Crystal record: FrCsPtH2 (Cmcm)

This crystal was built from Fr2PtH2 (I4/mmm; itself a constructed crystal) by replacing 50% of the Fr by Cs in an ordered pattern.

Method
Structure relaxed by r2SCAN in our DFT code. Also run on that structure: the hybrid HSE06 (our DFT code) and PBEsol+SOC (VASP). Relaxed separately: PBEsol (our DFT code).

Computing times, on virtual CPUs of a shared AMD EPYC server
Method | k-points | One run
r2SCAN (our DFT code) | 4×4×4 | 55 s on 1 CPU
PBEsol (our DFT code) | 4×4×4 | 29 s on 1 CPU
PBEsol+SOC (VASP) | 4×4×4 | not given
HLE17 (VASP) | 4×4×4 | not given
MS2 (VASP) | 4×4×4 | not given
r2SCANh (VASP) | 2×2×2 | not given
HSE06 (our DFT code) | 2×2×2 | 52 s on 1 CPU
One run is the wall time to compute the 10-atom cell from scratch, at fixed geometry with those k-points, plus any analysis of its bands, orbitals and charges, which differs between methods.

Structure
The crystal is orthorhombic (Cmcm). Its primitive cell in extended XYZ format, in Å:
10
Lattice="4.4935 4.4935 0 4.4893 -4.4893 0 -2.2467 -2.2467 -6.7205" pbc="T T T"
H 2.245 -2.245 -5.003
H 2.247 2.247 -5.111
H 0 0 -1.718
H 4.491 0.002 -1.609
Pt 0 0 -0.052
Pt 2.245 -2.245 -6.669
Cs 2.245 -2.245 -1.819
Cs 0 0 -4.902
Fr 2.247 2.247 -1.852
Fr 4.491 0.002 -4.868

Properties
Property | Method and value
Band gap (eV) | r2SCAN gives 1.69, HSE06 gives 2.16, PBEsol gives 1.36, PBEsol+SOC gives 0.94
Formation energy (eV/atom) | r2SCAN gives −0.367, PBEsol gives −0.272
Volume per atom (Å³) | r2SCAN gives 27.11, PBEsol gives 25.44
Mean static permittivity | r2SCAN gives 9.9
Harmonic-mean electron mass (m_e) | r2SCAN gives 0.376, PBEsol gives 0.343
Long-wavelength refractive index | r2SCAN gives 2.15, PBEsol gives 2.34

In r2SCAN the valence edge is mainly Pt d.

Stability
At 0 K, r2SCAN finds no imaginary vibration at the zone centre, though PBEsol finds almost no stiffness against one strain.